Relaxed surfaces of Ta5Se11 (Cmcm)

Miller indices refer to the conventional cell with roughly a = 3.5 Å, b = 19.0 Å, c = 22.0 Å. A slab's termination, or an adsorbate's site, needn't be the most stable one. Unless it was free, the lattice is the bulk crystal's, which may come from another functional.

A (011) slab (44 Se and 20 Ta atoms), relaxed in r2SCAN+rVV10 with the first 46 atoms held:
64
Lattice="3.4923 0 0 0 29.1444 0 0 0 33.2924" pbc="T T F"
Ta 1.746 3.246 11.731
Se 1.746 7.879 11.87
Ta 0 9.823 12.313
Se 0 24.374 12.289
Se 0 4.948 12.59
Ta 1.746 13.62 12.666
Ta 0 16.44 12.941
Ta 1.746 19.043 13.127
Ta 0 21.863 13.402
Se 1.746 1.39 13.478
Se 1.746 11.109 13.779
Ta 1.746 25.66 13.755
Se 0 27.603 14.198
Ta 0 3.092 14.337
Se 0 14.172 14.431
Se 0 8.379 14.674
Se 1.746 17.069 14.74
Se 0 19.957 14.941
Se 1.746 23.131 14.88
Se 1.746 4.772 15.479
Se 0 25.846 15.74
Ta 1.746 9.679 16.124
Se 0 1.319 16.391
Se 0 11.357 16.901
Ta 1.746 2.998 17.168
Se 0 15.975 17.553
Se 1.746 7.905 17.814
Se 1.746 18.69 18.413
Se 0 21.864 18.352
Se 0 4.298 18.618
Se 1.746 24.752 18.552
Se 0 27.649 18.861
Ta 0 9.585 18.955
Se 0 14.218 19.095
Se 1.746 1.568 19.514
Ta 1.746 16.161 19.538
Se 1.746 11.287 19.814
Ta 0 19.958 19.891
Ta 1.746 22.778 20.165
Ta 0 25.382 20.351
Ta 1.746 28.201 20.626
Se 0 7.729 20.703
Ta 0 2.854 20.979
Se 0 17.447 21.003
Se 1.746 4.797 21.422
Ta 1.746 9.43 21.561
Se 1.746 2.453 7.165
Ta 0 3.246 8.792
Se 1.746 4.949 9.589
Se 1.746 9.628 10.323
Se 0 1.587 10.552
Se 1.746 15.532 11.135
Se 0 12.347 11.193
Se 0 18.427 11.322
Se 1.746 21.312 11.634
Se 1.746 20.509 21.659
Se 0 23.394 21.97
Se 0 0.33 22.099
Se 1.746 26.289 22.158
Se 0 11.09 22.74
Se 1.746 3.049 22.97
Se 1.746 7.728 23.703
Ta 0 9.431 24.501
Se 1.746 10.224 26.128

A (001) slab (22 Se and 10 Ta atoms), relaxed in r2SCAN+rVV10 with the first 18 atoms held:
32
Lattice="3.4923 0 0 1.7461 9.6106 0 0 0 36.1041" pbc="T T F"
Se 1.746 3.966 12.465
Ta 3.492 5.734 13.178
Se 1.746 7.7 13.688
Se 3.492 1.911 14.504
Ta 1.746 3.877 15.013
Se 3.492 5.645 15.726
Se 3.492 9.474 16.93
Ta 3.492 1.811 16.951
Se 1.746 3.502 17.7
Se 1.746 7.037 18.404
Se 3.492 0.991 19.573
Ta 3.492 8.652 19.573
Se 1.746 7.037 20.741
Se 1.746 3.502 21.445
Ta 3.492 1.811 22.194
Se 3.492 9.474 22.215
Se 3.492 5.645 23.419
Ta 1.746 3.877 24.132
Se 3.492 2.127 7.433
Se 1.746 8.497 8.546
Ta 1.746 0.749 8.948
Se 3.492 2.602 9.733
Se 3.492 6.161 10.525
Ta 1.746 7.875 11.237
Se 1.746 0.217 11.48
Se 3.492 1.936 24.655
Se 1.746 7.726 25.378
Ta 3.492 5.737 25.928
Se 1.746 4.041 26.733
Ta 1.746 8.113 27.752
Se 1.746 0.286 28.076
Se 3.492 6.425 28.59

A (150) slab (88 Se and 40 Ta atoms), relaxed in r2SCAN+rVV10:
128
Lattice="12.9841 0 0 0 21.9076 0 0 0 23.944" pbc="T T F"
Se 11.338 16.431 7.156
Se 9.092 3.232 7.432
Se 9.092 7.722 7.432
Se 1.359 14.546 7.538
Se 1.359 18.315 7.538
Se 6.548 15.274 7.57
Se 6.548 17.587 7.57
Se 4.031 12.466 7.672
Se 4.031 20.395 7.672
Se 9.526 13.885 7.938
Se 9.526 18.976 7.938
Se 6.785 0.476 7.99
Se 12.102 4.307 8.034
Se 12.102 6.647 8.034
Se 6.785 10.478 7.99
Ta 8.839 16.431 8.01
Se 12.175 11.699 8.116
Se 12.175 21.162 8.116
Se 1.833 1.329 8.243
Se 1.833 9.625 8.243
Se 4.505 3.413 8.275
Se 4.505 7.541 8.275
Ta 12.077 14.167 8.33
Ta 12.077 18.694 8.33
Ta 9.89 5.477 8.549
Ta 1.713 12.135 8.512
Ta 1.713 20.727 8.512
Ta 6.891 2.815 8.58
Ta 6.891 8.139 8.58
Ta 4.281 0.804 8.652
Ta 4.281 10.15 8.652
Se 7.282 5.477 8.825
Ta 6.447 16.431 10.01
Se 4.033 15.273 10.092
Se 4.033 17.589 10.092
Se 9.046 16.431 10.412
Se 9.703 11.346 10.458
Se 7.036 13.758 10.489
Se 7.036 19.104 10.489
Se 9.703 21.516 10.458
Se 12.363 1.584 10.592
Se 12.363 9.369 10.592
Ta 9.6 13.806 10.733
Se 12.078 14.633 10.717
Se 12.078 18.228 10.717
Ta 9.6 19.056 10.733
Se 2.037 3.607 10.753
Se 2.037 7.347 10.753
Ta 4.416 2.844 10.908
Se 9.988 4.308 10.927
Se 9.988 6.646 10.927
Ta 4.416 8.11 10.908
Ta 12.254 11.912 10.87
Se 1.817 12.62 10.883
Se 1.817 20.241 10.883
Ta 12.254 20.949 10.87
Se 4.5 0.318 11.033
Ta 1.869 0.969 10.953
Se 7.137 2.755 11.011
Se 7.137 8.198 11.011
Ta 1.869 9.985 10.953
Se 4.5 10.635 11.033
Se 5.105 5.477 11.3
Ta 7.641 5.477 11.49
Ta 4.238 16.431 12.454
Se 6.774 16.431 12.644
Se 7.379 11.272 12.911
Se 4.742 13.709 12.933
Se 4.742 19.152 12.933
Se 7.379 21.589 12.911
Ta 10.01 11.923 12.991
Ta 7.463 13.798 13.036
Se 1.891 15.262 13.017
Se 1.891 17.6 13.017
Ta 7.463 19.064 13.036
Ta 10.01 20.938 12.991
Ta 12.609 0.958 13.074
Se 10.062 1.666 13.061
Se 10.062 9.287 13.061
Ta 12.609 9.995 13.074
Ta 2.279 2.852 13.211
Se 12.785 3.68 13.227
Se 12.785 7.274 13.227
Ta 2.279 8.102 13.211
Se 9.842 14.561 13.191
Se 9.842 18.301 13.191
Se 12.501 12.538 13.352
Se 12.501 20.323 13.352
Se 2.176 0.392 13.486
Se 4.843 2.804 13.455
Se 2.833 5.477 13.532
Se 4.843 8.15 13.455
Se 2.176 10.562 13.486
Se 7.846 4.319 13.852
Ta 5.432 5.477 13.934
Se 7.846 6.635 13.852
Se 4.597 16.431 15.119
Ta 7.598 11.758 15.292
Ta 7.598 21.104 15.292
Ta 10.166 1.181 15.432
Ta 10.166 9.773 15.432
Ta 4.988 13.769 15.365
Ta 1.989 16.431 15.395
Ta 4.988 19.093 15.365
Ta 12.786 3.213 15.614
Ta 12.786 7.741 15.614
Se 10.046 12.283 15.701
Se 7.374 14.366 15.669
Se 7.374 18.495 15.669
Se 10.046 20.579 15.701
Se 12.689 0.745 15.828
Se 12.689 10.208 15.828
Ta 3.04 5.477 15.934
Se 12.761 15.261 15.91
Se 12.761 17.6 15.91
Se 2.353 2.931 16.006
Se 2.353 8.022 16.006
Se 5.094 11.43 15.954
Se 5.094 21.432 15.954
Se 7.849 1.513 16.272
Se 7.849 9.441 16.272
Se 10.52 3.592 16.406
Se 5.331 4.32 16.374
Se 5.331 6.634 16.374
Se 10.52 7.362 16.406
Se 2.787 14.186 16.512
Se 2.787 18.675 16.512
Se 0.541 5.477 16.788

A (023) slab (44 Se and 20 Ta atoms), relaxed in r2SCAN+rVV10 with the first 36 atoms held:
64
Lattice="3.4923 0 0 1.7461 36.2108 0 0 0 31.2077" pbc="T T F"
Se 3.492 5.481 11.906
Se 3.492 9.258 13.264
Se 1.746 2.172 13.487
Se 3.492 28.976 13.523
Se 1.746 32.108 13.551
Se 1.746 26.076 13.798
Ta 3.492 4.01 13.989
Se 3.492 23.206 14.177
Ta 1.746 10.822 14.426
Se 3.492 17.276 14.57
Ta 3.492 33.661 14.73
Se 1.746 5.884 14.773
Se 1.746 35.654 14.777
Se 3.492 12.621 14.852
Se 1.746 20.108 14.871
Ta 1.746 29.869 15.142
Ta 3.492 27.052 15.435
Ta 1.746 24.463 15.773
Ta 3.492 21.646 16.066
Se 3.492 31.407 16.337
Se 3.492 2.683 16.356
Se 1.746 9.42 16.435
Se 3.492 15.862 16.431
Ta 1.746 17.855 16.477
Se 1.746 34.239 16.638
Ta 1.746 4.483 16.782
Se 1.746 28.309 17.03
Ta 3.492 11.294 17.219
Se 3.492 25.439 17.41
Se 1.746 13.133 17.721
Se 3.492 19.407 17.657
Se 1.746 22.539 17.685
Se 3.492 6.046 17.943
Se 3.492 0.418 19.337
Se 3.492 9.824 19.301
Se 1.746 3.55 19.365
Se 1.746 1.996 7.097
Ta 3.492 3.092 8.536
Se 1.746 4.913 8.998
Se 3.492 1.811 10.584
Ta 1.746 3.665 11.451
Se 3.492 33.729 19.599
Ta 1.746 11.647 19.763
Se 1.746 30.861 19.987
Se 1.746 24.887 20.435
Se 3.492 27.836 20.483
Ta 3.492 5.096 20.552
Se 1.746 7.094 20.63
Se 3.492 13.515 20.598
Ta 1.746 1.307 20.948
Ta 1.746 34.694 21.239
Ta 3.492 32.114 21.572
Ta 1.746 29.256 21.848
Se 3.492 2.841 22.146
Se 1.746 10.421 22.221
Ta 3.492 25.885 22.18
Se 1.746 5.662 22.471
Se 1.746 23.869 22.546
Ta 3.492 12.249 22.655
Se 3.492 35.946 22.828
Se 1.746 33.072 23.223
Se 3.492 30.186 23.452
Se 1.746 27.13 23.621
Se 1.746 13.358 24.089

A (023) slab (44 Se and 20 Ta atoms), relaxed in r2SCAN+rVV10 with the first 28 atoms held:
64
Lattice="3.4923 0 0 1.7461 36.2108 0 0 0 25.3933" pbc="T T F"
Se 3.492 2.683 10.541
Se 3.492 31.407 10.523
Se 1.746 9.42 10.621
Se 3.492 15.862 10.617
Ta 1.746 17.855 10.663
Se 1.746 34.239 10.823
Ta 1.746 4.483 10.967
Se 1.746 28.309 11.216
Ta 3.492 11.294 11.405
Se 3.492 25.439 11.595
Se 3.492 19.407 11.842
Se 1.746 13.133 11.906
Se 1.746 22.539 11.871
Se 3.492 6.046 12.129
Se 1.746 16.91 13.264
Se 3.492 0.418 13.523
Se 3.492 9.824 13.487
Se 1.746 3.55 13.551
Se 3.492 33.728 13.798
Ta 1.746 11.663 13.989
Se 1.746 30.858 14.177
Ta 3.492 18.474 14.426
Se 1.746 24.928 14.57
Ta 3.492 5.102 14.73
Se 1.746 7.095 14.777
Se 3.492 13.536 14.773
Se 1.746 20.273 14.852
Se 3.492 27.76 14.871
Se 1.746 2.985 7.038
Se 3.492 9.5 7.161
Se 1.746 32.164 7.543
Se 3.492 28.993 7.702
Se 1.746 26.102 7.972
Se 3.492 23.216 8.386
Ta 3.492 4.122 8.484
Ta 1.746 10.66 8.551
Se 3.492 17.268 8.75
Se 1.746 5.987 8.836
Se 1.746 35.47 8.809
Se 3.492 12.5 8.954
Ta 3.492 33.443 8.958
Se 1.746 20.109 9.058
Ta 1.746 29.894 9.314
Ta 3.492 27.069 9.621
Ta 1.746 24.491 9.956
Ta 3.492 21.635 10.264
Ta 1.746 1.322 15.129
Ta 1.746 34.677 15.437
Ta 3.492 32.098 15.772
Ta 1.746 29.273 16.079
Se 3.492 2.847 16.335
Se 1.746 10.456 16.439
Ta 3.492 25.725 16.435
Se 1.746 5.689 16.643
Se 3.492 16.97 16.557
Se 1.746 23.697 16.584
Ta 3.492 12.297 16.842
Ta 1.746 18.834 16.909
Se 3.492 35.952 17.007
Se 1.746 33.066 17.421
Se 3.492 30.175 17.691
Se 1.746 27.004 17.85
Se 1.746 13.457 18.232
Se 3.492 19.972 18.355

A (113) slab (88 Se and 40 Ta atoms), relaxed in r2SCAN+rVV10 with the first 64 atoms held:
128
Lattice="9.768 0 0 1.8728 24.2115 0 0 0 29.4797" pbc="T T F"
Ta 7.362 6.003 11.677
Se 5.554 10.957 11.683
Se 1.908 4.355 11.767
Se 6.178 19.381 11.85
Se 2.504 20.771 11.766
Se 9.946 18 11.957
Se 3.757 17.026 12.217
Se 7.236 16.121 12.489
Ta 9.775 2.688 12.563
Se 5.386 4.722 12.639
Ta 3.502 9.715 12.648
Se 10.743 14.792 12.568
Ta 8.611 24.007 12.554
Se 7.264 8.225 12.703
Se 9.321 11.755 12.815
Ta 6.266 21.679 12.949
Ta 4.127 19.429 13.422
Se 8.966 5.142 13.555
Ta 5.017 7.182 13.722
Se 1.256 8.672 13.668
Se 3.133 12.175 13.732
Se 7.545 2.105 13.802
Ta 8.513 14.209 13.808
Ta 1.782 17.101 13.817
Se 1.284 0.777 13.881
Se 6.635 24.082 14.154
Se 10.215 23.108 14.414
Se 4.214 21.728 14.521
Se 6.612 12.543 14.603
Se 7.888 20.337 14.604
Se 2.966 5.94 14.687
Ta 1.157 10.895 14.694
Ta 6.738 4.54 14.786
Se 4.929 9.494 14.792
Se 1.284 2.892 14.876
Se 1.88 19.308 14.875
Se 5.554 17.918 14.959
Se 9.321 16.537 15.066
Se 3.133 15.563 15.326
Se 6.612 14.658 15.598
Ta 9.151 1.226 15.672
Se 4.762 3.259 15.748
Se 10.119 13.329 15.677
Ta 7.986 22.544 15.663
Se 6.639 6.762 15.812
Ta 2.878 8.252 15.758
Se 8.697 10.292 15.924
Ta 5.641 20.217 16.058
Ta 3.502 17.966 16.531
Se 8.342 3.679 16.664
Ta 4.393 5.719 16.831
Se 0.631 7.209 16.777
Se 2.509 10.712 16.841
Se 6.92 0.643 16.911
Ta 7.888 12.746 16.917
Ta 10.925 15.638 16.926
Se 2.532 23.525 16.99
Se 6.011 22.62 17.263
Se 9.59 21.646 17.523
Se 3.59 20.265 17.63
Se 5.987 11.08 17.712
Se 7.264 18.875 17.713
Se 2.341 4.477 17.796
Ta 10.301 9.432 17.803
Se 3.23 12.463 7.549
Se 9.284 2.364 8.078
Se 8.891 23.516 8.212
Se 7.942 15.527 8.348
Se 4.873 9.43 8.512
Se 6.23 21.316 8.504
Se 3.715 19.074 8.816
Ta 2.306 13.975 9.161
Se 1.618 16.42 9.258
Se 7.963 17.637 9.341
Ta 7.687 1.149 9.586
Se 6.171 6.395 9.562
Se 9.834 13.155 9.668
Ta 9.94 3.998 9.949
Ta 3.826 11.325 9.859
Se 9.552 6.39 10.044
Ta 7.114 23.001 10.14
Ta 4.756 20.782 10.45
Se 1.794 10.092 10.541
Ta 9.127 15.734 10.586
Se 5.442 1.277 10.773
Se 1.969 2.253 10.764
Ta 5.449 8.551 10.76
Ta 2.424 18.465 10.801
Se 3.955 13.771 10.933
Se 7.816 3.445 10.951
Se 9.09 0.185 11.323
Se 4.844 23.177 11.303
Se 7.353 14.009 11.468
Se 3.472 7.357 11.597
Ta 1.789 12.385 11.576
Se 8.594 21.672 11.58
Ta 6.106 3.049 17.904
Se 4.423 8.078 17.883
Se 10.942 17.974 17.9
Se 0.542 1.425 18.012
Se 8.573 15.249 18.157
Se 4.924 16.469 18.176
Se 3.94 1.664 18.546
Se 9.847 11.989 18.529
Ta 2.446 6.883 18.72
Se 5.926 13.181 18.716
Se 2.453 14.157 18.707
Ta 7.344 21.18 18.679
Se 6.102 5.342 18.939
Ta 10.409 23.912 18.894
Ta 5.012 18.863 19.03
Ta 2.654 16.645 19.34
Se 8.111 9.045 19.436
Ta 7.723 11.437 19.531
Ta 4.069 4.109 19.62
Se 7.829 2.279 19.812
Se 1.724 9.04 19.918
Ta 9.976 14.285 19.894
Se 1.805 22.009 20.138
Se 8.15 23.226 20.222
Ta 5.589 1.459 20.318
Se 6.053 20.572 20.664
Se 3.022 6.005 20.967
Se 3.538 18.33 20.976
Se 11.594 24.119 21.131
Se 10.645 16.13 21.267
Se 8.379 13.071 21.402
Se 4.665 2.971 21.931

A (114) slab (88 Se and 40 Ta atoms), relaxed in r2SCAN+rVV10 with the first 62 atoms held:
128
Lattice="9.768 0 0 2.4971 25.8619 0 0 0 29.0196" pbc="T T F"
Ta 9.137 14.922 11.743
Ta 9.235 24.801 11.677
Ta 6.89 22.442 11.789
Ta 9.775 1.809 12.034
Ta 4.751 20.151 11.988
Ta 2.406 17.793 12.101
Se 5.554 10.124 12.154
Ta 1.782 11.526 12.225
Se 7.236 13.173 12.333
Se 5.386 3.819 12.353
Se 7.264 7.289 12.838
Ta 3.502 8.775 12.963
Se 3.781 25.615 13.112
Se 7.545 1.082 13.194
Se 8.966 4.126 13.314
Se 9.946 17.083 13.272
Se 6.178 18.467 13.332
Se 8.512 20.911 13.271
Se 7.259 24.683 13.274
Se 9.321 10.78 13.374
Se 3.757 16.085 13.414
Se 2.504 19.857 13.416
Se 4.839 22.301 13.356
Se 10.839 23.685 13.415
Se 10.743 13.824 13.494
Se 7.236 15.153 13.575
Ta 5.017 6.131 13.725
Se 1.256 7.617 13.85
Se 3.133 11.087 14.334
Se 1.284 1.733 14.355
Ta 6.738 3.38 14.463
Se 2.966 4.782 14.533
Ta 8.611 22.975 14.587
Ta 8.513 13.096 14.654
Ta 6.266 20.616 14.7
Ta 4.127 18.325 14.899
Ta 11.648 25.845 14.944
Ta 1.782 15.967 15.011
Se 4.929 8.298 15.065
Ta 1.157 9.7 15.136
Se 6.612 11.347 15.244
Se 4.762 1.993 15.264
Se 6.639 5.463 15.748
Ta 2.878 6.949 15.874
Se 3.156 23.789 16.023
Se 9.417 25.117 16.104
Se 8.342 2.3 16.224
Se 9.321 15.257 16.183
Se 5.554 16.641 16.243
Se 7.888 19.085 16.182
Se 6.635 22.857 16.185
Se 8.697 8.954 16.285
Se 3.133 14.259 16.324
Se 1.88 18.031 16.327
Se 4.214 20.475 16.266
Se 10.215 21.859 16.326
Se 10.119 11.998 16.404
Se 6.612 13.327 16.486
Ta 4.393 4.305 16.635
Se 0.631 5.791 16.761
Se 2.509 9.261 17.245
Se 3.156 25.769 17.265
Se 9.437 24.881 7.293
Se 4.388 20.111 7.448
Se 6.913 22.533 7.372
Se 9.211 2.035 7.56
Se 10.967 14.798 7.64
Se 3.075 11.621 8.037
Se 4.888 8.871 8.804
Ta 7.599 0.64 8.941
Ta 5.469 21.831 9.234
Ta 7.779 24.107 9.198
Ta 9.964 16.273 9.308
Se 7.778 14.928 9.404
Ta 3.142 19.607 9.406
Se 6.09 5.811 9.458
Ta 9.939 3.398 9.597
Ta 2.191 13.213 9.593
Se 10.617 18.745 9.899
Se 9.575 5.785 10.006
Se 1.918 1.533 10.14
Se 5.39 0.65 10.163
Se 5.473 24.109 10.341
Ta 3.766 10.561 10.356
Se 6.878 20.223 10.445
Se 9.255 22.592 10.447
Se 7.811 2.767 10.543
Se 9.805 12.457 10.459
Se 4.449 17.879 10.534
Se 3.144 21.746 10.544
Se 11.562 25.349 10.506
Se 7.77 16.929 10.578
Se 1.84 15.481 10.898
Ta 5.446 7.834 10.978
Se 1.724 9.324 10.983
Se 2.004 3.481 11.4
Ta 7.374 5.258 11.433
Se 3.863 12.954 11.416
Se 3.467 6.545 11.657
Ta 6.104 1.527 17.37
Se 2.275 2.946 17.436
Ta 7.965 21.262 17.426
Ta 3.386 16.54 17.535
Ta 5.642 18.889 17.465
Ta 7.895 11.166 17.696
Se 3.956 0.052 17.835
Ta 10.747 14.147 17.791
Ta 11.071 23.975 17.95
Se 4.29 6.491 18.036
Ta 10.314 8.052 18.053
Se 5.905 9.603 18.159
Se 6.052 3.667 18.698
Ta 2.31 5.166 18.666
Se 2.475 21.947 18.967
Se 7.845 0.54 19.161
Ta 4.029 2.336 19.201
Se 9.014 13.173 19.209
Se 8.808 23.093 19.188
Se 6.639 20.447 19.297
Se 9.296 9.872 19.421
Se 6.027 11.551 19.397
Se 4.279 18.04 19.357
Se 1.902 15.633 19.465
Ta 8.111 25.505 19.57
Se 1.079 6.857 20.141
Se 2.446 23.912 20.22
Se 2.947 3.998 20.779
Se 4.667 0.931 21.351

A (133) slab (88 Se and 40 Ta atoms), relaxed in r2SCAN+rVV10 with the first 76 atoms held:
128
Lattice="10.9455 0 0 5.014 23.7606 0 0 0 29.8611" pbc="T T F"
Se 2.647 0.175 11.657
Se 11.661 13.332 11.727
Ta 10.952 4.279 11.82
Se 4.318 8.455 11.809
Se 13.487 16.153 11.834
Se 5.364 2.192 11.954
Se 5.582 18.007 12.253
Se 8.404 4.046 12.373
Se 6.628 11.744 12.398
Ta 10.939 15.921 12.387
Se 10.23 6.867 12.48
Se 8.299 20.024 12.549
Se 8.686 14.549 12.636
Ta 4.24 10.821 12.756
Se 10.939 22.116 12.832
Ta 7.684 6.615 13.026
Se 12.623 10.122 13.104
Ta 14.207 18.418 13.21
Se 8.559 0.807 13.261
Se 5.364 5.644 13.403
Se 0.588 2.308 13.493
Se 8.686 16.704 13.541
Ta 5.911 20.416 13.459
Se 3.91 13.368 13.63
Ta 8.377 22.357 13.575
Ta 6.013 0.594 13.823
Se 11.661 18.205 13.773
Se 7.596 8.89 13.929
Ta 12.536 12.397 14.008
Se 14.295 20.656 14.202
Ta 5.034 8.191 14.278
Se 11.534 4.463 14.398
Se 5.989 22.748 14.485
Ta 9.28 3.091 14.647
Se 2.647 7.268 14.636
Se 9.99 12.145 14.554
Se 11.816 14.966 14.661
Se 3.693 1.004 14.781
Se 3.91 16.82 15.08
Se 6.733 2.859 15.2
Se 4.956 10.557 15.225
Ta 9.268 14.733 15.214
Se 8.559 5.68 15.307
Se 6.628 18.837 15.376
Se 7.014 13.361 15.463
Ta 2.568 9.633 15.583
Se 9.268 20.929 15.659
Ta 6.013 5.428 15.853
Se 10.952 8.934 15.932
Ta 12.536 17.231 16.038
Se 11.901 23.381 16.088
Se 3.693 4.457 16.231
Se 9.863 1.121 16.32
Ta 4.24 19.229 16.286
Se 7.014 15.517 16.368
Ta 6.706 21.17 16.402
Se 13.184 12.181 16.458
Se 9.99 17.018 16.6
Ta 9.356 23.167 16.651
Se 5.925 7.703 16.757
Ta 10.864 11.21 16.835
Se 12.623 19.469 17.029
Ta 3.363 7.004 17.105
Se 9.863 3.276 17.226
Se 15.264 21.561 17.312
Se 8.319 10.957 17.381
Ta 7.609 1.904 17.474
Se 11.921 6.081 17.463
Se 10.144 13.779 17.488
Se 7.035 23.578 17.608
Se 13.184 15.633 17.907
Se 5.062 1.672 18.027
Ta 7.597 13.546 18.042
Se 6.887 4.493 18.134
Se 3.285 9.37 18.052
Se 4.956 17.65 18.204
Se 5.68 13.31 7.704
Se 4.009 17.561 8.637
Se 13.127 14.569 8.775
Ta 4.608 15.041 8.967
Se 6.841 19.689 9.006
Se 6.75 10.193 9.192
Se 9.483 21.799 9.3
Se 7.229 0.027 9.592
Se 10.295 15.807 9.733
Ta 12.597 16.995 9.809
Se 9.88 2.53 10.102
Ta 5.563 12.262 10.128
Se 3.287 11.291 10.237
Se 1.337 5.671 10.277
Ta 4.898 19.446 10.424
Se 7.257 7.042 10.634
Se 10.318 17.94 10.624
Se 2.199 3.538 10.735
Se 13.285 19.427 10.781
Ta 7.52 21.535 10.792
Ta 3.288 13.649 11.114
Se 5.718 14.721 11.103
Ta 10.09 23.529 11.052
Ta 7.761 1.768 11.183
Se 4.976 21.778 11.303
Ta 6.562 9.342 11.51
Ta 11.986 8.483 18.351
Se 7.641 19.807 18.558
Ta 4.315 4.176 18.747
Ta 10.788 16.057 18.678
Se 1.885 3.104 18.758
Ta 13.472 18.057 18.809
Se 5.404 14.287 19.126
Ta 5.097 20.051 19.07
Se 10.278 22.159 19.08
Se 11.291 10.783 19.227
Se 13.245 23.645 19.237
Ta 7.719 22.139 19.437
Se 4.316 6.533 19.624
Se 6.266 12.154 19.584
Ta 2.04 5.563 19.733
Se 8.669 15.295 19.759
Ta 5.951 0.83 20.052
Se 8.253 2.018 20.128
Se 11.32 17.797 20.269
Se 14.079 19.786 20.561
Se 11.799 7.632 20.669
Ta 2.995 2.784 20.894
Se 5.776 21.896 20.855
Se 5.421 3.255 21.086
Se 3.594 0.264 21.224
Se 1.923 4.514 22.157

A (115) slab (88 Se and 40 Ta atoms), relaxed in r2SCAN+rVV10 with the first 60 atoms held:
128
Lattice="9.768 0 0 3.1214 27.8405 0 0 0 28.4483" pbc="T T F"
Se 8.793 4.419 11.664
Ta 10.385 18.336 11.669
Ta 3.03 14.907 11.793
Se 8.512 10.63 11.959
Se 10.215 7.434 12.102
Se 8.484 16.534 12.072
Ta 4.751 12.094 12.239
Ta 3.654 21.153 12.324
Ta 5.999 23.511 12.459
Ta 8.138 25.81 12.5
Ta 7.362 0.326 12.635
Ta 6.266 9.385 12.72
Se 2.532 4.946 12.887
Se 10.57 14.045 12.858
Se 2.504 10.85 13
Ta 7.986 6.572 13.167
Ta 0.631 3.144 13.29
Se 2.223 17.061 13.295
Se 4.214 7.959 13.383
Se 11.194 20.325 13.415
Se 8.484 18.373 13.515
Se 5.006 19.317 13.452
Se 7.426 21.694 13.619
Se 6.011 5.109 13.818
Se 4.382 14.25 13.845
Se 3.753 23.068 13.849
Se 9.761 24.132 13.814
Se 6.087 25.505 14.044
Se 1.908 0.986 14.148
Se 5.386 0.042 14.212
Se 12.087 26.875 14.248
Se 6.178 11.4 14.28
Se 8.169 2.299 14.368
Ta 9.761 16.215 14.373
Ta 2.406 12.787 14.496
Se 7.888 8.509 14.663
Se 9.59 5.314 14.806
Se 7.86 14.414 14.776
Ta 4.127 9.974 14.943
Ta 3.03 19.033 15.028
Ta 5.375 21.39 15.163
Ta 7.514 23.689 15.204
Ta 9.859 26.047 15.339
Ta 5.641 7.265 15.424
Se 1.908 2.825 15.591
Se 9.946 11.925 15.561
Se 1.88 8.73 15.704
Ta 7.362 4.452 15.87
Ta 9.775 1.024 15.994
Se 11.367 14.94 15.999
Se 3.59 5.839 16.087
Se 10.57 18.204 16.119
Se 7.86 16.253 16.219
Se 4.382 17.197 16.155
Se 6.802 19.574 16.323
Se 5.386 2.989 16.522
Se 3.757 12.13 16.548
Se 9.137 22.011 16.518
Se 3.129 20.948 16.552
Se 5.463 23.385 16.747
Se 4.305 15.414 7.626
Se 2.45 18.638 7.575
Se 5.682 23.979 7.952
Se 6.082 12.522 8.077
Se 8.232 26.457 8.148
Se 7.557 1.033 8.281
Se 8.035 9.551 8.532
Se 0.44 3.698 8.803
Ta 3.437 16.86 9.339
Se 9.031 18.603 9.34
Ta 11.225 19.938 9.394
Ta 4.994 14.134 9.804
Ta 4.417 23.258 9.83
Ta 6.777 25.543 9.872
Ta 6.02 0.037 10.144
Ta 6.744 11.341 10.113
Se 11.055 16.022 10.135
Ta 8.226 2.275 10.229
Se 11.892 22.336 10.217
Se 2.963 12.844 10.329
Ta 8.463 8.601 10.689
Se 4.748 10.015 10.666
Se 9.033 20.463 10.728
Ta 1.13 4.947 10.779
Se 5.704 21.408 10.777
Se 3.096 18.971 10.89
Se 8.124 23.767 10.92
Se 6.521 7.183 11.132
Se 5.118 16.395 11.113
Se 4.439 25.276 11.169
Se 10.516 26.112 11.17
Se 6.788 27.677 11.233
Se 6.088 2.326 11.472
Se 2.685 3.072 11.52
Se 6.851 13.48 11.48
Se 9.753 0.968 11.588
Se 7.853 25.774 16.94
Se 4.302 26.702 16.919
Se 5.543 9.314 17.046
Se 11.479 24.617 16.976
Se 7.541 0.085 17.084
Ta 1.783 10.858 17.226
Ta 9.137 13.983 17.198
Se 7.325 6.464 17.4
Ta 3.551 7.956 17.515
Se 7.141 12.391 17.494
Se 9.091 3.315 17.569
Ta 2.22 16.926 17.603
Ta 4.639 19.343 17.598
Ta 6.901 21.674 17.76
Ta 5.278 5.192 17.884
Ta 9.246 24.109 18.073
Se 1.101 0.675 18.374
Ta 7.053 2.306 18.448
Se 10.554 12.532 18.776
Se 7.288 14.187 18.945
Se 10.254 15.821 18.913
Ta 12.155 26.542 18.852
Se 2.253 9.44 19.17
Se 3.147 18.224 19.418
Se 4.105 6.65 19.561
Se 5.516 20.623 19.558
Se 3.918 24.607 19.619
Se 7.939 22.896 19.759
Se 10.073 25.544 19.927
Se 5.948 3.819 19.98
Se 7.926 0.863 20.209
Se 3.669 26.408 21.046
